Relaxed crystal structures

HgGeTeO6 (P312), relaxed in r2SCAN+rVV10:
{"group": "P312", "cell": {"a": 5.072, "c": 4.942}, "sites": [["Hg", "1a", 0, 0, 0], ["Ge", "1d", "1/3", "2/3", 0.5], ["Te", "1f", "2/3", "1/3", 0.5], ["O", "6l", 0.3731, -0.0048, 0.2859]]}

TlGeTeO6 (P312), relaxed in r2SCAN+rVV10:
{"group": "P312", "cell": {"a": 5.071, "c": 10.943}, "sites": [["Tl", "1a", 0, 0, 0], ["Tl", "1b", 0, 0, 0.5], ["Ge", "2h", "1/3", "2/3", 0.2223], ["Te", "2i", "2/3", "1/3", 0.2213], ["O", "6l", 0.3668, -0.0037, 0.1198], ["O", "6l", 0.0054, -0.3769, 0.3134]]}

SrLa2GeTe2 (P-3m1), relaxed in r2SCAN+rVV10:
{"group": "P-3m1", "cell": {"a": 4.543, "c": 11.395}, "sites": [["Ge", "1a", 0, 0, 0], ["La", "2d", "1/3", "2/3", 0.1453], ["Te", "2d", "2/3", "1/3", 0.3257], ["Sr", "1b", 0, 0, 0.5]]}

NaLa3GeTe3 (I4132), relaxed in r2SCAN+rVV10:
{"group": "I4_132", "cell": {"a": 12.843}, "sites": [["Ge", "8a", 0.125, 0.125, 0.125], ["Na", "8b", 0.875, 0.875, 0.875], ["La", "24g", 0.125, 0.1174, 0.3674], ["Te", "24h", 0.125, 0.3759, 0.8741]]}

KLa3GeTe3 (I4132), relaxed in r2SCAN+rVV10:
{"group": "I4_132", "cell": {"a": 13.063}, "sites": [["Ge", "8a", 0.125, 0.125, 0.125], ["K", "8b", 0.875, 0.875, 0.875], ["La", "24g", 0.125, 0.1154, 0.3654], ["Te", "24h", 0.125, 0.3691, 0.8809]]}

KAc3GeTe3 (I4132), relaxed in r2SCAN+rVV10:
{"group": "I4_132", "cell": {"a": 13.442}, "sites": [["Ge", "8a", 0.125, 0.125, 0.125], ["K", "8b", 0.875, 0.875, 0.875], ["Ac", "24g", 0.125, 0.116, 0.366], ["Te", "24h", 0.125, 0.3716, 0.8784]]}

NaAc3GeTe3 (I4132), relaxed in r2SCAN+rVV10:
{"group": "I4_132", "cell": {"a": 13.242}, "sites": [["Ge", "8a", 0.125, 0.125, 0.125], ["Na", "8b", 0.875, 0.875, 0.875], ["Ac", "24g", 0.125, 0.1178, 0.3678], ["Te", "24h", 0.125, 0.3779, 0.8721]]}

Ac3GeTe2I (I4122), relaxed in r2SCAN+rVV10:
{"group": "I4_122", "cell": {"a": 13.157, "c": 13.416}, "sites": [["Ge", "8e", 0.1278, -0.1278, 0], ["Ac", "8d", 0.1232, 0.1232, 0], ["Ac", "16g", 0.1215, -0.1296, 0.2355], ["I", "8e", 0.3824, -0.3824, 0], ["Te", "16g", 0.1221, 0.1267, 0.7506]]}

Ac2Te3 (Fddd), no spin, relaxed in r2SCAN+rVV10:
{"group": "Fddd", "origin": 2, "cell": {"a": 13.334, "b": 9.585, "c": 28.478}, "sites": [["Ac", "16g", 0.125, 0.125, 0.0403], ["Ac", "16g", 0.125, 0.125, 0.3791], ["Te", "16f", 0.125, 0.3654, 0.125], ["Te", "32h", 0.1239, 0.385, 0.4558]]}

AcI3 (P-31m), no spin, relaxed in r2SCAN+rVV10:
{"group": "P-31m", "cell": {"a": 8.172, "c": 7.049}, "sites": [["Ac", "2c", "1/3", "2/3", 0], ["I", "6k", 0.3376, 0, 0.2601]]}

LiAc3GeTe3 (I4132), relaxed in r2SCAN+rVV10:
{"group": "I4_132", "cell": {"a": 13.126}, "sites": [["Ge", "8a", 0.125, 0.125, 0.125], ["Li", "8b", 0.875, 0.875, 0.875], ["Ac", "24g", 0.125, 0.1188, 0.3688], ["Te", "24h", 0.125, 0.382, 0.868]]}

KAc3GeTe3 (R3m), relaxed in r2SCAN+rVV10:
{"group": "R3m", "cell": {"a": 4.743, "c": 47.541}, "sites": [["K", "3a", 0, 0, 0], ["Ge", "3a", 0, 0, 0.1241], ["Ac", "3a", 0, 0, 0.2453], ["Te", "3a", 0, 0, 0.3774], ["Ac", "3a", 0, 0, 0.4896], ["Te", "3a", 0, 0, 0.617], ["Ac", "3a", 0, 0, 0.7511], ["Te", "3a", 0, 0, 0.8709]]}

KAc3GeTe3 (P21/m), relaxed in r2SCAN+rVV10:
{"group": "P2_1/m", "cell": {"a": 9.574, "b": 4.728, "c": 13.447, "beta": 89.93}, "sites": [["Ge", "2e", 0.1227, 0.25, 0.1244], ["Ac", "2e", 0.1097, 0.25, 0.8827], ["Ac", "2e", 0.6478, 0.25, 0.8751], ["Ac", "2e", 0.1235, 0.25, 0.3638], ["K", "2e", 0.6205, 0.25, 0.378], ["Te", "2e", 0.6212, 0.25, 0.1227], ["Te", "2e", 0.1195, 0.25, 0.6235], ["Te", "2e", 0.6369, 0.25, 0.6303]]}
